Relaxed structures: LaAuZnAs2

Films of LaAuZnAs2 with (11-20) faces were cut to different thicknesses. Each has the bulk's composition, and bare surfaces. The in-plane lattice was held at the bulk's, and all atoms relaxed.

The (11-20) surface of LaAuZnAs2 (P3m1), 4.3 Å film, relaxed in r2SCAN:
10
Lattice="6.9812 0 0 0 7.5246 0 0 0 15.1514" pbc="T T F"
As 1.67 6.304 6.171
As 5.209 1.24 6.576
La 0.031 3.613 6.696
Au 2.42 1.085 7.019
Zn 4.106 6.57 7.037
Zn 4.106 2.808 8.115
Au 2.42 4.848 8.133
La 0.031 7.375 8.455
As 5.209 5.002 8.576
As 1.67 2.541 8.98

The (11-20) surface of LaAuZnAs2 (P3m1), 4.3 Å film, relaxed in PBEsol:
10
Lattice="6.8473 0 0 0 7.4526 0 0 0 15.1514" pbc="T T F"
As 1.601 6.24 6.189
As 5.117 1.217 6.527
La 0.026 3.594 6.687
Au 2.385 1.086 6.992
Zn 4.05 6.494 7.045
Zn 4.05 2.767 8.106
Au 2.385 4.812 8.159
La 0.026 7.321 8.465
As 5.117 4.944 8.624
As 1.601 2.514 8.963

The (11-20) surface of LaAuZnAs2 (P3m1), 6.5 Å film, relaxed in r2SCAN:
15
Lattice="6.9812 0 0 0 7.5246 0 0 0 17.3028" pbc="T T F"
As 1.892 6.104 6.155
As 5.128 1.297 6.518
La 0.004 3.62 6.556
Au 2.186 1.006 6.85
Zn 4.133 6.587 6.94
Zn 4.468 2.429 8.651
As 1.829 2.733 8.651
As 5.252 4.948 8.651
Au 2.164 5.354 8.651
La 6.892 7.506 8.651
Zn 4.133 6.587 10.363
Au 2.186 1.006 10.453
La 0.004 3.62 10.747
As 5.128 1.297 10.785
As 1.892 6.104 11.147

The (11-20) surface of LaAuZnAs2 (P3m1), 6.5 Å film, relaxed in PBEsol:
15
Lattice="6.8473 0 0 0 7.4526 0 0 0 17.3028" pbc="T T F"
As 1.728 6.136 6.228
As 5.014 1.243 6.483
La 6.84 3.624 6.548
Au 2.323 1.087 6.871
Zn 4.034 6.459 6.985
Zn 4.434 2.327 8.651
As 1.658 2.701 8.651
As 5.122 4.849 8.651
Au 2.179 5.216 8.651
La 6.808 7.43 8.651
Zn 4.034 6.459 10.318
Au 2.323 1.087 10.432
As 5.014 1.243 10.82
La 6.84 3.624 10.755
As 1.728 6.136 11.075

The (11-20) surface of LaAuZnAs2 (P3m1), 8.6 Å film, relaxed in r2SCAN:
20
Lattice="6.9812 0 0 0 7.5246 0 0 0 19.4542" pbc="T T F"
As 1.794 6.15 6.133
As 5.091 1.287 6.55
La 0.02 3.65 6.621
Au 2.32 1.038 6.794
Zn 4.077 6.544 7.02
Au 2.202 5.153 8.515
La 6.973 7.51 8.518
Zn 4.39 2.48 8.617
As 5.197 4.973 8.636
As 1.79 2.6 8.689
As 5.197 1.211 10.818
Zn 4.39 6.243 10.837
As 1.79 6.362 10.765
Au 2.202 1.391 10.939
La 6.973 3.748 10.936
Zn 4.077 2.782 12.434
Au 2.32 4.8 12.66
La 0.02 7.412 12.834
As 5.091 5.049 12.904
As 1.794 2.388 13.321

The (11-20) surface of LaAuZnAs2 (P3m1), 8.6 Å film, relaxed in PBEsol:
20
Lattice="6.8473 0 0 0 7.4526 0 0 0 19.4542" pbc="T T F"
As 1.685 6.134 6.19
As 4.998 1.268 6.517
La 0.018 3.632 6.645
Au 2.34 1.073 6.827
Zn 4.006 6.467 7.025
Au 2.213 5.078 8.529
La 6.836 7.438 8.526
Zn 4.327 2.422 8.619
As 1.702 2.574 8.72
As 5.077 4.906 8.662
As 1.702 6.3 10.734
As 5.077 1.179 10.792
Zn 4.327 6.148 10.835
Au 2.213 1.351 10.925
La 6.836 3.711 10.929
Zn 4.006 2.741 12.429
Au 2.34 4.799 12.627
La 0.018 7.358 12.809
As 4.998 4.994 12.937
As 1.685 2.407 13.264
